Relaxed surfaces of CsRuIrAs2 (I-4m2)

Miller indices refer to the conventional cell with roughly a = 4.1 Å, c = 14.9 Å. A slab's termination, or an adsorbate's site, needn't be the most stable one. Unless it was free, the lattice is the bulk crystal's, which may come from another functional.

A (001) slab (8 As, 4 Cs, 4 Ir and 4 Ru atoms), relaxed in RPBE:
20
Lattice="5.8435 0 0 0 5.8435 0 0 0 31.5814" pbc="T T F"
Cs 0 0 8.56
As 2.922 0 10.65
As 0 2.922 10.65
Ru 1.466 1.466 11.993
Ir 4.378 1.465 11.992
Ir 1.465 4.378 11.992
Ru 4.378 4.378 11.993
As 0 0 13.319
As 2.922 2.922 13.33
Cs 2.922 0 15.791
Cs 0 2.922 15.791
As 0 0 18.251
As 2.922 2.922 18.262
Ir 1.457 1.457 19.589
Ru 4.388 1.456 19.588
Ru 1.456 4.388 19.588
Ir 4.387 4.387 19.589
As 2.922 0 20.931
As 0 2.922 20.931
Cs 2.922 2.922 23.021

A (001) slab with CO added as an adsorbate (16 As, 1 C, 8 Cs, 8 Ir, 1 O and 8 Ru atoms), relaxed in RPBE with the first 22 atoms held:
42
Lattice="5.8435 5.8435 0 -5.8435 5.8435 0 0 0 31.5814" pbc="T T F"
Cs 0 0 7.31
Cs 0 5.843 7.31
As 0 2.922 9.4
As -2.922 5.843 9.4
As 2.922 5.843 9.4
As 0 8.765 9.4
Ir -1.465 1.465 10.742
Ru 1.466 1.466 10.743
Ir -4.378 4.378 10.742
Ru -1.466 4.378 10.743
Ir 1.465 4.378 10.742
Ru 4.378 4.378 10.743
Ir -1.465 7.309 10.742
Ru 1.466 7.309 10.743
As 0 0 12.069
As -2.922 2.922 12.08
As 2.922 2.922 12.08
As 0 5.843 12.069
Cs 0 2.922 14.541
Cs -2.922 5.843 14.541
Cs 2.922 5.843 14.541
Cs 0 8.765 14.541
As -0.002 0.002 16.998
As -2.925 2.925 17.007
As 2.92 2.923 17.007
As -0.003 5.846 16.999
Ru -1.46 1.46 18.336
Ir 1.455 1.46 18.337
Ru -4.389 4.389 18.337
Ir -1.461 4.389 18.338
Ru 1.455 4.388 18.336
Ir 4.384 4.388 18.337
Ru -1.46 7.303 18.338
Ir 1.454 7.304 18.337
As -0.002 2.924 19.678
As -2.925 5.847 19.681
As 2.919 5.845 19.677
As -0.003 8.769 19.68
Cs -2.918 2.917 21.81
Cs 2.91 2.934 21.849
C 0.641 5.218 23.945
O -0.163 6.032 24.111
